Relaxed surfaces of BaGeC (Immm)

Miller indices refer to the conventional cell with roughly a = 5.0 Å, b = 4.3 Å, c = 53.3 Å. A slab's termination, or an adsorbate's site, needn't be the most stable one. Unless it was free, the lattice is the bulk crystal's, which may come from another functional.

A (001) slab (8 Ba, 8 C and 8 Ge atoms), relaxed in r2SCAN+rVV10 with the first 10 atoms held:
24
Lattice="4.273 0 0 0 4.9522 0 0 0 40.5797" pbc="T T F"
Ge 0 2.476 13.398
Ba 2.136 0 14.279
Ba 0 2.476 17
Ge 2.136 0 17.928
Ge 0 0 19.453
Ba 2.136 2.476 20.357
Ba 0 0 23.056
Ge 2.136 2.476 23.959
Ge 0 2.476 25.484
Ba 2.136 0 26.413
C 1.425 0 7.86
C 2.848 0 7.86
C 0.713 1.241 7.852
C 3.56 1.241 7.852
C 1.426 2.476 7.854
C 2.847 2.476 7.854
C 0.713 3.712 7.852
C 3.56 3.712 7.852
Ba 0 0 10.743
Ge 2.136 2.476 11.876
Ba 0 2.476 29.095
Ge 2.136 0 30.013
Ge 0 0 31.536
Ba 2.136 2.476 32.455

A (116) slab (32 Ba, 32 C and 32 Ge atoms), relaxed in r2SCAN+rVV10 with the first 40 atoms held:
96
Lattice="6.5408 0 0 -1.4368 29.2687 0 0 0 27.4972" pbc="T T F"
Ge 3.749 9.827 11.475
Ba 0.958 0.527 11.636
C 5.133 26.766 11.712
Ba 0.479 10.679 11.775
Ge 1.875 16.053 11.949
Ge 4.228 1.601 12.013
C -0.005 26.674 11.974
Ba 5.624 6.976 12.188
Ba 5.145 16.929 12.257
Ge 0 22.304 12.432
Ge 2.354 7.852 12.496
C 2.796 26.499 12.471
Ba 3.749 13.225 12.67
C 4.2 26.407 12.733
Ba 3.27 23.378 12.809
Ge 0.479 14.078 12.97
Ba 1.875 19.496 13.159
C 0.466 26.229 13.239
Ge 5.145 20.327 13.451
C 1.861 26.14 13.493
Ge 2.833 2.505 14.046
C 4.679 25.961 14.004
Ba 6.103 3.336 14.338
C -0.466 25.871 14.258
Ge 0.958 8.754 14.528
Ba 3.27 28.723 14.688
Ba 4.228 9.607 14.827
C 2.341 25.693 14.765
Ge 5.624 14.98 15.001
C 3.745 25.601 15.026
Ge 1.437 0.528 15.066
Ba 2.833 5.903 15.24
Ba 2.354 15.856 15.309
Ge 6.103 6.779 15.548
Ge 3.749 21.231 15.484
C 0.005 25.427 15.523
Ba 0.958 12.153 15.722
C 1.408 25.335 15.785
Ba 0.479 22.305 15.861
Ge 4.228 13.005 16.022
Ba 5.158 5.497 8.099
C 3.801 28.501 8.192
Ge 1.847 4.719 8.271
Ba 3.56 1.568 8.402
C 5.02 28.288 8.386
Ba 3.304 11.748 8.51
Ge -0.036 10.908 8.609
C 1.376 28.182 8.765
Ba 1.859 8.103 9.001
Ba 1.474 17.941 8.988
C 2.73 27.971 8.996
Ge 0.527 2.822 9.136
Ge 4.676 17.09 9.077
Ge 5.129 8.952 9.44
Ba -0.001 14.284 9.481
C -0.904 27.691 9.489
Ge 2.813 23.168 9.559
C 0.499 27.609 9.709
Ba -0.284 24.474 9.771
Ge 3.271 15.163 9.923
Ba 4.749 20.495 9.98
C 3.263 27.361 10.205
Ge 1.472 21.364 10.481
C 4.657 27.255 10.453
Ge 5.551 3.602 10.999
C 0.944 27.042 10.955
C 2.336 26.945 11.201
Ba 2.388 4.508 11.455
Ba 5.59 18.324 16.042
C 4.205 25.155 16.296
Ge 2.427 19.23 16.498
C -0.944 25.059 16.542
Ge -0.035 1.469 17.016
C 1.883 24.846 17.044
C 3.278 24.74 17.293
Ba 3.229 2.337 17.517
Ge 4.706 7.669 17.574
Ba 0.284 27.626 17.727
C -0.499 24.492 17.788
Ge 3.727 28.933 17.938
Ba 1.437 8.548 18.016
C 0.904 24.41 18.008
Ge 2.849 13.88 18.057
Ge 3.302 5.743 18.421
Ge 0.91 20.01 18.362
Ba -0.037 4.891 18.509
Ba -0.422 14.73 18.497
C 3.811 24.129 18.501
C 5.165 23.919 18.732
Ge 1.473 11.924 18.888
Ba 4.673 11.084 18.987
Ba 4.417 21.264 19.095
C 1.521 23.813 19.111
Ge -0.41 18.113 19.226
C 2.739 23.6 19.305
Ba 2.82 17.335 19.398

A (118) slab (32 Ba, 32 C and 32 Ge atoms), relaxed in r2SCAN+rVV10 with the first 40 atoms held:
96
Lattice="6.5408 0 0 1.3546 30.4946 0 0 0 28.71" pbc="T T F"
C 1.805 7.321 11.915
Ge 6.459 20.072 11.934
Ge 2.75 1.199 12.022
Ba 3.188 20.89 12.318
C 4.612 7.093 12.402
Ba 1.792 17.163 12.358
C 6.008 6.979 12.645
Ge 5.063 18.004 12.752
Ge 4.584 26.219 13.029
C 2.285 6.749 13.136
C 3.68 6.635 13.379
Ba 1.314 27.06 13.423
Ba 6.459 23.333 13.463
Ge 5.542 12.529 13.759
Ge 3.188 24.152 13.846
C 6.487 6.407 13.865
Ge 1.355 1.895 14.134
C 1.35 6.29 14.116
Ba 0.876 9.43 14.093
Ba 2.271 13.327 14.133
Ba 4.625 2.926 14.618
C 4.151 6.066 14.594
Ge 4.146 10.46 14.576
Ba 4.584 29.523 14.577
C 5.554 5.948 14.845
Ge 3.667 18.699 14.864
Ge 7.854 30.321 14.951
Ba 6.938 19.517 15.247
C 1.82 5.72 15.331
Ba 5.542 15.79 15.287
C 3.216 5.606 15.574
Ge 2.271 16.631 15.681
Ge 1.792 24.846 15.958
C 6.034 5.376 16.065
C 0.889 5.262 16.308
Ba 3.667 21.961 16.392
Ba 5.063 25.687 16.352
Ge 2.75 11.157 16.688
C 3.696 5.034 16.795
Ge 6.938 22.779 16.776
Ge 4.582 14.957 8.127
Ba 1.315 15.722 8.051
Ba 6.514 11.287 8.654
Ge 3.281 13.038 8.87
Ge 2.7 21.364 9.171
Ba 6.021 22.227 9.163
Ba 4.56 18.489 9.304
C 0.942 8.823 9.726
Ge 1.295 19.361 9.82
C 2.189 8.562 9.916
C 5.062 8.445 10.342
Ge 7.377 27.525 10.271
Ba 4.167 28.385 10.267
Ba 2.706 24.687 10.397
C 6.423 8.235 10.536
Ge 1.763 13.838 10.808
Ge 5.975 25.525 10.922
C 2.765 7.828 10.981
C 4.174 7.748 11.208
Ba 3.618 10.73 11.249
Ba 5.101 14.722 11.312
Ge 4.156 3.07 11.371
Ba 6.063 0.338 11.502
Ba 1.024 4.278 11.696
C 0.396 7.473 11.673
Ge 6.913 11.86 11.768
Ge 5.081 0.467 17.036
C 5.101 4.933 17.045
Ba 4.48 8.089 17.014
Ba 5.981 12.011 17.213
Ge 1.35 9.275 17.333
Ba 1.686 28.051 17.333
C 1.358 4.691 17.528
Ba 1.824 1.486 17.592
C 2.756 4.578 17.769
Ge 0.877 17.316 17.786
Ge 5.009 28.882 17.867
C 5.577 4.337 18.259
Ba 4.146 18.142 18.316
Ba 2.687 14.454 18.445
Ge 6.023 15.312 18.436
C 0.442 4.201 18.499
Ge 5.527 23.447 18.892
C 3.212 3.934 18.964
C 4.612 3.84 19.17
Ba 2.232 24.255 19.398
Ba 7.365 20.574 19.535
Ge 4.155 21.422 19.526
C 0.988 3.496 19.677
C 2.351 3.307 19.88
Ge 3.442 29.506 19.869
C 5.205 3.165 20.249
Ba 5.272 0.197 20.428
C 6.434 2.971 20.433
Ge 2.091 27.577 20.511
Ba 5.38 26.736 20.588

A (118) slab (32 Ba, 32 C and 32 Ge atoms), relaxed in r2SCAN+rVV10 with the first 41 atoms held:
96
Lattice="6.5408 0 0 1.3546 30.4946 0 0 0 29.3332" pbc="T T F"
Ge 4.228 0.85 12.269
Ba 4.666 19.913 12.271
Ba 6.062 23.811 12.311
C 5.588 26.951 12.287
C 6.991 26.833 12.538
Ge 3.749 9.089 12.557
Ge 1.396 20.711 12.645
Ba 0.479 9.907 12.941
Ba 5.624 6.18 12.981
C 3.257 26.605 13.025
C 4.653 26.491 13.268
Ge 2.354 7.021 13.375
Ge 1.875 15.236 13.652
C 7.471 26.261 13.759
Ba 5.145 16.077 14.046
C 2.326 26.147 14.002
Ba 3.749 12.351 14.086
Ge 2.833 1.547 14.382
Ge 7.02 13.169 14.47
C 5.133 25.919 14.489
C 6.536 25.801 14.74
Ba 6.062 28.941 14.716
Ba 6.103 2.344 14.756
Ge 6.541 21.407 14.758
Ba 1.875 18.54 15.201
Ba 3.27 22.438 15.241
C 2.796 25.578 15.217
Ge 2.791 29.972 15.199
Ge 0.958 7.716 15.487
C 4.2 25.46 15.468
Ge 5.145 19.338 15.574
Ba 2.833 4.808 15.91
Ba 4.228 8.534 15.87
C 7.007 25.232 15.954
C 1.861 25.118 16.198
Ge 6.103 5.649 16.304
Ge 5.624 13.863 16.581
C 4.679 24.888 16.688
C 6.075 24.774 16.932
Ba 0.958 10.978 17.016
Ba 2.354 14.704 16.976
C 6.59 29.488 8.313
C 7.804 29.256 8.502
Ba 3.536 1.254 8.645
Ba 5.145 5.173 8.768
Ge 1.831 4.399 8.869
C 4.166 29.1 8.855
C 5.521 28.852 9.044
Ge 0.525 2.421 9.528
C 1.888 28.496 9.492
C 3.288 28.382 9.693
Ge 6.493 10.481 9.824
Ba 3.297 11.317 9.803
Ba 1.852 7.657 9.919
C 6.056 28.07 10.147
Ge 5.125 8.44 10.444
C 7.457 27.924 10.378
C 3.733 27.653 10.841
Ge 4.654 16.585 10.912
Ba 1.447 17.451 10.893
Ba 6.531 13.746 11.016
C 5.126 27.541 11.079
Ge 5.537 2.965 11.461
Ge 3.264 14.572 11.547
C 1.389 27.285 11.567
C 2.793 27.165 11.804
Ba 2.315 30.397 11.761
Ba 2.389 3.821 12.015
Ge 2.709 22.648 12.002
Ge 6.504 0.228 17.236
C 2.301 24.48 17.409
Ge 4.234 11.813 17.471
Ge 3.801 19.98 17.648
C 3.704 24.388 17.623
Ba 3.072 27.568 17.643
Ba 3.225 1.046 17.816
Ba 5.657 17.094 17.962
Ge 6.51 28.839 17.973
C 6.608 24.11 18.119
Ba 7.143 21.178 18.216
C 1.424 23.887 18.34
Ge 4.703 6.34 18.411
Ge 2.423 17.924 18.5
C 4.315 23.764 18.717
Ba 1.431 7.176 18.935
C 5.537 23.548 18.901
Ba 6.499 3.483 19.061
Ge 3.295 4.344 19.064
Ge 2.816 12.5 19.548
Ba 6.088 13.328 20.048
Ba 4.656 9.617 20.171
Ge 1.44 10.474 20.164
Ge 0.919 18.645 20.493
Ba 4.224 19.653 20.896
Ba 2.753 15.84 21.224
Ge 6.02 16.715 21.151

A (118) slab (32 Ba, 32 C and 32 Ge atoms), relaxed in r2SCAN+rVV10 with the first 38 atoms held:
96
Lattice="6.5408 0 0 1.3546 30.4946 0 0 0 27.2407" pbc="T T F"
Ge 2.75 11.157 11.559
Ge 6.938 22.779 11.647
C 3.696 5.034 11.666
Ge 5.104 0.522 11.935
C 5.099 4.917 11.917
Ba 4.625 8.057 11.893
Ba 6.021 11.954 11.933
Ba 1.834 1.553 12.418
C 1.359 4.693 12.394
Ge 1.355 9.088 12.376
Ba 1.792 28.15 12.378
C 2.763 4.576 12.645
Ge 0.876 17.326 12.664
Ge 5.063 28.948 12.752
Ba 4.146 18.144 13.048
C 5.57 4.348 13.132
Ba 2.75 14.418 13.088
C 0.425 4.234 13.375
Ge 6.021 15.259 13.482
Ge 5.542 23.473 13.759
C 3.243 4.004 13.866
C 4.638 3.89 14.109
Ba 7.416 20.588 14.193
Ba 2.271 24.314 14.153
Ge 6.5 9.784 14.489
C 0.904 3.662 14.595
Ge 4.146 21.406 14.576
C 2.308 3.544 14.846
Ba 1.834 6.684 14.823
Ba 3.229 10.581 14.863
Ge 3.667 29.644 14.864
Ba 5.583 0.18 15.348
C 5.109 3.32 15.324
Ge 5.104 7.715 15.306
Ba 5.542 26.778 15.307
C 6.512 3.203 15.575
Ge 4.625 15.953 15.594
Ge 2.271 27.575 15.681
Ba 1.421 27.156 8.126
Ge 4.648 26.291 8.198
C 2.363 7.057 8.302
Ba 6.421 23.523 8.268
C 3.583 6.84 8.483
Ba 0.687 9.368 8.716
C 6.48 6.697 8.849
Ge 5.492 12.509 8.836
Ba 2.278 13.317 8.805
Ge 3.205 24.308 8.792
C 1.294 6.466 9.062
Ge 1.361 1.719 9.162
Ba 4.684 29.535 9.326
Ba 4.812 2.964 9.499
C 4.199 6.161 9.538
Ge 4.136 10.537 9.512
C 5.603 6.057 9.749
Ge 3.674 18.622 9.906
Ge 1.408 30.305 9.91
Ba 5.537 15.795 10.035
Ba 6.992 19.412 9.954
C 1.826 5.762 10.218
C 3.221 5.639 10.458
Ge 2.278 16.61 10.56
Ge 1.739 24.907 10.834
C 6.048 5.38 10.938
Ba 3.637 21.92 11.127
C 0.899 5.259 11.173
Ba 5.052 25.759 11.376
Ba 6.511 12.973 15.864
C 2.768 2.978 16.068
Ba 1.384 16.811 16.114
C 4.16 2.857 16.303
Ge 3.283 13.825 16.407
Ge 2.744 22.121 16.681
C 0.446 2.598 16.782
C 1.841 2.475 17.022
Ba 6.025 22.937 17.205
Ge 3.614 8.426 17.33
Ba 4.571 19.32 17.286
Ge 1.348 20.11 17.335
C 4.605 2.18 17.492
C 6.009 2.076 17.703
Ba 5.396 5.274 17.742
Ge 7.427 28.195 17.729
Ba 6.878 9.197 17.915
Ge 2.306 6.518 18.078
C 2.374 1.771 18.178
C 3.728 1.54 18.392
Ge 1.817 14.424 18.449
Ba 2.743 25.415 18.436
Ge 6.07 26.223 18.405
Ba 4.335 29.364 18.525
C 0.084 1.397 18.758
C 1.304 1.18 18.939
Ge 6.914 12.441 19.043
Ba 5.141 15.209 18.973
Ba 3.601 11.576 19.115

A (114) slab (32 Ba, 32 C and 32 Ge atoms), relaxed in r2SCAN+rVV10 with the first 36 atoms held:
96
Lattice="6.5408 0 0 2.3125 28.3606 0 0 0 28.2569" pbc="T T F"
Ba 4.187 7.318 11.836
Ba 3.708 22.519 12.075
C 4.2 0.676 12.22
Ba 5.583 16.232 12.264
Ge 6.979 23.376 12.276
C 5.596 0.615 12.481
Ba 0.917 9.967 12.457
Ge 2.313 17.112 12.47
Ba 2.791 3.496 12.602
Ge 4.187 10.871 12.669
Ge 6.062 4.605 12.862
C 1.862 0.492 13.004
C 3.266 0.429 13.274
C 6.066 0.309 13.787
C 0.929 0.246 14.057
Ge 5.583 24.494 14.2
Ge 7.458 18.228 14.393
Ba 2.313 25.602 14.459
C 3.736 0.123 14.58
Ge 2.791 11.987 14.592
Ba 4.187 19.132 14.605
C 5.132 0.062 14.842
Ge 4.666 5.722 14.785
Ba 6.062 12.867 14.798
Ba 1.396 6.58 14.986
Ba 7.458 21.781 15.225
Ba 2.791 15.494 15.414
Ge 4.187 22.638 15.426
C 3.721 28.299 15.37
Ba 4.666 9.229 15.607
Ge 6.062 16.374 15.62
C 5.117 28.238 15.631
Ba 6.541 2.758 15.752
Ge 1.396 10.133 15.819
Ge 3.27 3.867 16.012
C 7.924 28.115 16.154
Ba 3.339 20.536 8.124
Ge 4.683 25.782 8.133
Ba 8.193 27.285 8.208
Ba 5.164 14.308 8.31
Ge 6.546 19.715 8.334
C 2.888 1.516 8.452
Ba 7.041 7.965 8.503
Ge 1.841 13.49 8.534
C 4.125 1.476 8.598
Ge 3.741 7.134 8.677
Ba 6.627 23.194 8.784
C 0.413 1.427 9.016
Ba 1.856 16.953 8.989
Ba 3.712 10.708 9.183
Ge 3.352 24.091 9.213
C 1.77 1.335 9.284
Ba 5.654 4.067 9.311
Ge 5.149 17.871 9.336
Ge 7 11.625 9.522
Ge 2.381 5.364 9.754
C 4.698 1.205 9.88
C 6.094 1.173 10.118
C 2.322 1.031 10.628
C 3.718 0.975 10.9
Ge 8.381 25.198 11.01
Ge 3.714 18.954 11.211
C 6.54 0.858 11.438
Ge 5.578 12.708 11.401
Ba 5.173 26.324 11.398
Ba 7.003 19.935 11.538
Ge 0.879 6.435 11.581
C 1.386 0.796 11.689
Ba 2.323 13.672 11.731
C 2.783 28.06 16.416
C 5.579 27.944 16.943
C 6.978 27.89 17.204
Ge 2.795 23.705 17.307
Ge 4.681 17.476 17.548
Ge 6.541 11.242 17.736
C 3.246 27.778 17.74
Ge 1.827 5.031 17.845
Ba 6.136 24.873 17.846
Ba 7.948 18.395 17.888
C 4.648 27.715 18.007
Ba 3.271 12.164 18.083
Ba 5.084 5.934 18.254
Ge 7.958 21.901 18.355
C 7.421 27.607 18.541
Ge 3.294 15.632 18.585
Ba 4.628 21.088 18.592
Ge 5.141 9.419 18.788
Ba 6.502 14.805 18.785
C 2.278 27.554 18.761
Ba 3.658 1.98 19.038
Ge 0.518 3.337 18.963
Ba 1.803 8.581 18.975
C 5.194 27.429 19.357
C 6.562 27.382 19.646
C 2.888 27.304 19.988
C 4.099 27.257 20.244

A (011) slab (24 Ba, 24 C and 24 Ge atoms), relaxed in r2SCAN+rVV10 with the first 26 atoms held:
72
Lattice="4.9522 0 0 -2.4761 27.6952 0 0 0 28.1437" pbc="T T F"
Ba 2.476 24.871 11.723
Ba 0 2.825 12.16
Ge 2.476 5.482 12.366
Ba 2.476 9.073 12.644
C -1.232 27.64 12.655
C 1.232 27.64 12.655
Ge 0 11.519 12.833
Ba 0 15.111 13.111
Ge 2.476 17.532 13.298
C 0 27.585 13.361
C 2.476 27.586 13.36
Ba 2.476 21.17 13.58
Ge 0 23.571 13.765
Ge 2.476 3.795 14.378
Ba 0 6.195 14.564
Ge 0 9.834 14.845
C 0 27.475 14.783
C 2.476 27.475 14.784
Ba 2.476 12.255 15.033
Ge 2.476 15.847 15.311
Ba 0 18.293 15.5
C -1.232 27.421 15.489
C 1.232 27.421 15.489
Ge 0 21.884 15.778
Ba 2.476 24.541 15.983
Ba 0 2.495 16.421
Ba 0 3.4 7.48
Ba 2.476 9.702 8.081
Ge 2.476 5.986 8.305
Ba 0 15.617 8.546
C 1.236 1.252 8.583
C 3.716 1.252 8.583
Ge 0 11.947 8.674
Ba 2.476 21.413 8.933
Ge 2.476 17.883 9.127
C 0 0.88 9.216
C 2.476 0.874 9.187
Ge 0 23.494 9.628
Ge 2.476 4.376 10.095
Ba 0 6.785 10.302
C 0 0.313 10.549
C 2.476 0.322 10.53
Ge 0 10.283 10.548
Ba 2.476 12.746 10.747
Ge 2.476 16.256 11.019
C 1.244 0.145 11.233
C 3.708 0.145 11.233
Ba 0 18.715 11.207
Ge 0 22.159 11.613
Ge 2.476 5.207 16.53
Ba 2.476 8.651 16.937
C -1.232 27.221 16.911
C 1.232 27.221 16.911
Ge 0 11.11 17.125
Ba 0 14.619 17.397
Ge 2.476 17.083 17.596
C 0 27.043 17.613
C 2.476 27.053 17.595
Ba 2.476 20.581 17.842
Ge 0 22.989 18.049
Ge 2.476 3.872 18.515
C 2.476 26.485 18.928
Ge 0 9.482 19.016
C 0 26.491 18.957
Ba 0 5.953 19.211
Ge 2.476 15.419 19.47
Ba 2.476 11.749 19.598
C -1.24 26.114 19.56
C 1.24 26.114 19.56
Ge 0 21.38 19.839
Ba 0 17.664 20.062
Ba 2.476 23.966 20.664

A (112) slab (32 Ba, 32 C and 32 Ge atoms), relaxed in r2SCAN+rVV10 with the first 36 atoms held:
96
Lattice="6.5408 0 0 -0.4789 27.8016 0 0 0 29.577" pbc="T T F"
Ba 4.666 21.277 12.44
Ge 1.396 22.152 12.542
C 5.133 27.676 12.645
Ge 0 11.475 12.92
C -0.005 27.644 12.92
Ba 3.27 12.372 13.025
Ba 0 15.053 13.339
Ge 3.27 15.95 13.444
C 2.796 27.583 13.444
C 4.2 27.55 13.719
Ge 1.875 5.273 13.822
Ba 5.145 6.148 13.924
Ba 1.875 8.85 14.241
Ge 5.145 9.772 14.349
Ge 0 23.481 14.326
C 0.466 27.488 14.252
Ba 3.27 24.611 14.459
C 1.861 27.457 14.519
Ba 3.749 2.437 15.118
C 4.679 27.394 15.058
Ge 1.875 17.277 15.228
Ge 0.479 3.568 15.251
Ba 5.145 18.199 15.336
C -0.466 27.362 15.325
Ba 1.875 20.901 15.653
Ge 5.145 21.776 15.755
C 2.341 27.3 15.858
Ge 3.749 11.098 16.133
C 3.745 27.268 16.133
Ba 0.479 11.996 16.238
Ba 3.749 14.676 16.552
Ge 0.479 15.574 16.657
C 0.005 27.206 16.657
C 1.408 27.174 16.932
Ge 5.624 4.896 17.035
Ba 2.354 5.771 17.137
Ba 2.273 25.4 7.942
Ge 5.529 23.89 8.029
Ba 4.275 18.822 8.714
C 3.788 27.565 8.709
Ge 0.943 18.025 9.031
C 5.021 27.587 8.981
Ba 0.998 21.481 9.112
Ge 4.226 22.445 9.414
C 1.378 27.615 9.376
Ba 6.112 12.663 9.602
C 2.735 27.731 9.678
Ge 2.783 11.859 9.886
Ba 2.803 15.372 10.009
Ge 6.091 16.319 10.246
C 5.629 27.737 10.234
Ba 1.467 6.426 10.513
C 0.496 27.737 10.471
Ge 4.695 5.631 10.821
Ba 4.669 9.196 10.901
C 3.26 27.77 11.029
Ge 1.391 10.153 11.131
Ge 2.754 23.796 11.06
Ba 6.085 24.938 11.244
C 4.658 27.761 11.296
Ba 0.02 2.801 11.812
C 0.941 27.74 11.84
Ge 4.667 17.63 11.978
Ge 3.309 3.981 12.087
C 2.334 27.715 12.105
Ba 1.415 18.635 12.192
Ba 5.605 8.414 17.385
Ge 3.711 23.067 17.49
C 4.207 27.135 17.472
Ge 2.353 9.418 17.599
C 5.6 27.11 17.737
Ba 0.459 24.247 17.765
Ba 0.935 2.111 18.333
C 1.883 27.09 18.281
Ge 5.628 16.896 18.446
Ge 4.266 3.253 18.517
C 3.281 27.08 18.548
Ba 2.35 17.852 18.676
Ge 2.325 21.417 18.756
Ba 5.553 20.623 19.064
C 6.045 27.113 19.106
Ge 0.929 10.729 19.331
C 0.911 27.113 19.343
Ba 4.217 11.677 19.568
Ge 4.237 15.189 19.691
C 3.806 27.119 19.899
Ba 0.908 14.386 19.975
Ge 2.794 4.604 20.163
C 5.163 27.235 20.201
Ba 6.022 5.568 20.465
Ge 6.076 9.024 20.546
C 1.52 27.263 20.596
Ba 2.745 8.227 20.863
C 2.753 27.285 20.867
Ge 1.491 3.158 21.548
Ba 4.747 1.649 21.635

A (114) slab (32 Ba, 32 C and 32 Ge atoms), relaxed in r2SCAN+rVV10 with the first 35 atoms held:
96
Lattice="6.5408 0 0 2.3125 28.3606 0 0 0 29.0416" pbc="T T F"
C 4.2 0.676 12.22
Ba 5.583 16.232 12.264
Ge 6.979 23.376 12.276
C 5.596 0.615 12.481
Ba 0.917 9.967 12.457
Ge 2.313 17.112 12.47
Ba 2.791 3.496 12.602
Ge 4.187 10.871 12.669
Ge 6.062 4.605 12.862
C 1.862 0.492 13.004
C 3.266 0.429 13.274
C 6.066 0.309 13.787
C 0.929 0.246 14.057
Ge 5.583 24.494 14.2
Ge 7.458 18.228 14.393
Ba 2.313 25.602 14.459
C 3.736 0.123 14.58
Ge 2.791 11.987 14.592
Ba 4.187 19.132 14.605
C 5.132 0.062 14.842
Ge 4.666 5.722 14.785
Ba 6.062 12.867 14.798
Ba 1.396 6.58 14.986
Ba 7.458 21.781 15.225
Ba 2.791 15.494 15.414
Ge 4.187 22.638 15.426
C 3.721 28.299 15.37
Ba 4.666 9.229 15.607
Ge 6.062 16.374 15.62
C 5.117 28.238 15.631
Ba 6.541 2.758 15.752
Ge 1.396 10.133 15.819
Ge 3.27 3.867 16.012
C 7.924 28.115 16.154
C 2.787 28.052 16.424
Ba 3.324 20.552 8.13
Ge 4.623 25.841 8.094
Ba 5.158 14.314 8.316
Ge 6.534 19.756 8.343
Ba 8.028 27.328 8.262
Ba 7.036 7.946 8.545
Ge 1.835 13.5 8.537
Ge 3.755 7.148 8.773
Ba 6.596 23.235 8.785
Ba 1.845 16.97 8.987
C 0.5 1.261 9.102
Ba 3.71 10.713 9.188
Ge 3.311 24.162 9.226
Ge 5.142 17.889 9.331
C 1.735 1.041 9.374
Ba 5.536 4.002 9.389
Ge 6.998 11.629 9.522
C 4.648 1.251 9.813
Ge 2.396 5.39 9.841
C 6.015 1.175 10.126
C 2.35 0.963 10.634
C 3.756 0.97 10.877
Ge 8.371 25.211 11.042
Ge 3.712 18.957 11.213
C 6.53 0.851 11.436
Ge 5.577 12.711 11.403
Ba 5.158 26.343 11.387
Ba 7.002 19.935 11.544
Ge 0.89 6.449 11.617
C 1.387 0.788 11.689
Ba 2.322 13.673 11.733
Ba 4.238 7.396 11.959
Ba 3.725 22.491 12.075
C 5.587 27.945 16.943
C 6.991 27.89 17.204
Ge 2.761 23.717 17.298
Ge 4.675 17.48 17.547
Ge 6.539 11.247 17.733
Ba 6.05 24.864 17.744
C 3.251 27.781 17.745
Ge 1.805 5.034 17.842
Ba 7.939 18.403 17.886
C 4.642 27.721 17.999
Ba 3.268 12.169 18.081
Ba 5.063 5.951 18.248
Ge 7.924 21.922 18.353
C 7.472 27.616 18.536
Ge 3.288 15.639 18.584
Ba 4.602 21.119 18.613
Ge 5.135 9.428 18.785
Ba 6.498 14.811 18.788
C 2.337 27.573 18.81
Ba 3.56 2.027 19.032
Ge 0.465 3.359 18.96
Ba 1.795 8.587 18.979
C 5.085 27.468 19.345
C 6.503 27.422 19.57
C 2.876 27.364 20.158
C 4.242 27.328 20.456
C 7.091 27.233 20.829
C 8.316 27.221 21.03

A (107) slab (24 Ba, 24 C and 24 Ge atoms), relaxed in r2SCAN+rVV10 with the first 28 atoms held:
72
Lattice="4.273 0 0 2.1365 32.6018 0 0 0 28.3687" pbc="T T F"
C 1.422 2.633 12.094
C 2.851 2.633 12.094
Ge 2.136 7.313 12.08
Ge 4.273 30.554 12.109
Ba 4.273 20.735 12.426
Ba 2.136 10.669 12.897
Ge 2.136 29.261 12.92
C 0.715 3.294 13.148
C 3.558 3.294 13.148
Ge 4.273 24.108 13.232
Ba 4.273 14.289 13.548
Ba 4.273 0.233 13.6
Ge 2.136 22.816 14.042
C 1.424 3.949 14.191
C 2.849 3.949 14.191
Ge 4.273 17.684 14.341
Ba 4.273 7.665 14.782
Ba 2.136 26.211 14.835
C 0.715 4.604 15.235
C 3.558 4.604 15.235
Ge 2.136 16.392 15.151
Ge 4.273 11.239 15.463
Ba 4.273 29.832 15.486
Ba 2.136 19.765 15.957
Ge 2.136 0.585 16.303
C 1.422 5.266 16.289
C 2.851 5.266 16.289
Ge 2.136 9.946 16.274
Ge 4.273 27.644 8.123
C 3.621 32.446 8.09
C 4.925 32.446 8.09
Ba 4.273 17.981 8.193
Ba 2.136 8.059 8.724
C 0.71 0.639 8.974
C 3.563 0.639 8.974
Ba 4.273 11.924 9.14
Ge 4.273 21.125 9.054
Ge 2.136 26.645 9.059
Ba 2.136 30.203 9.151
Ge 2.136 19.865 9.874
C 1.426 1.34 9.984
C 2.847 1.34 9.984
Ge 4.273 15.043 10.124
Ba 2.136 23.427 10.259
Ba 4.273 5.097 10.864
C 0.711 2.003 11.029
C 3.562 2.003 11.029
Ge 2.136 13.724 10.95
Ge 4.273 8.58 11.148
Ba 4.273 27.097 11.494
Ba 2.136 17.073 11.783
Ba 4.273 23.416 16.6
Ba 2.136 13.39 16.899
Ge 2.136 31.92 17.232
C 0.714 5.904 17.359
C 3.559 5.904 17.359
Ge 4.273 26.766 17.436
Ba 4.273 2.806 17.531
Ba 4.273 17.043 18.131
Ge 2.136 25.444 18.258
C 1.43 6.588 18.39
C 2.843 6.588 18.39
Ge 4.273 20.608 18.505
Ba 4.273 10.164 19.141
Ba 2.136 28.564 19.242
C 0.652 7.364 19.271
C 3.621 7.364 19.271
Ge 2.136 19.349 19.333
Ge 4.273 13.756 19.371
Ba 4.273 32.43 19.656
Ge 2.136 12.615 20.181
Ba 2.136 22.496 20.185
